Relaxed structures from a DFT study of a free-standing 0.99 nm diameter [100] nanowire of NbP (I41md); 16 atoms per repeat

They can include metastable forms, forms that only their symmetry keeps from distorting, and reference structures, such as a clean host or a free molecule. Many lattices were held, and may come from another functional.

A wire (8 Nb and 8 P atoms), relaxed in PBEsol:
16
Lattice="3.3501 0 0 0 20.5 0 0 -10.25 17.7535" pbc="T F F"
P 0 3.08 5.702
P 0 6.487 5.655
Nb 1.675 4.822 6.542
Nb 1.675 8.01 6.59
Nb 1.675 1.668 6.74
P 1.675 9.748 8.198
P 1.675 6.495 8.449
P 1.675 3.252 8.479
Nb 0 1.623 9.26
Nb 0 4.868 9.387
Nb 0 8.174 9.352
P 1.675 1.495 11.118
P 1.675 4.785 11.289
P 1.675 7.966 11.256
Nb 0 3.113 11.941
Nb 0 6.415 12.07

A wire (8 Nb and 8 P atoms, net moment 0.1 μB), relaxed in r2SCAN:
16
Lattice="3.3501 0 0 0 20.5 0 0 -10.25 17.7535" pbc="T F F"
P 0 3.071 5.639
P 0 6.504 5.592
Nb 1.675 4.822 6.515
Nb 1.675 8.015 6.575
Nb 1.675 1.657 6.727
P 1.675 9.778 8.171
P 1.675 3.245 8.479
P 1.675 6.5 8.45
Nb 0 1.581 9.255
Nb 0 8.222 9.34
Nb 0 4.862 9.421
P 1.675 1.399 11.144
P 1.675 8.053 11.293
P 1.675 4.777 11.369
Nb 0 3.054 11.962
Nb 0 6.46 12.096
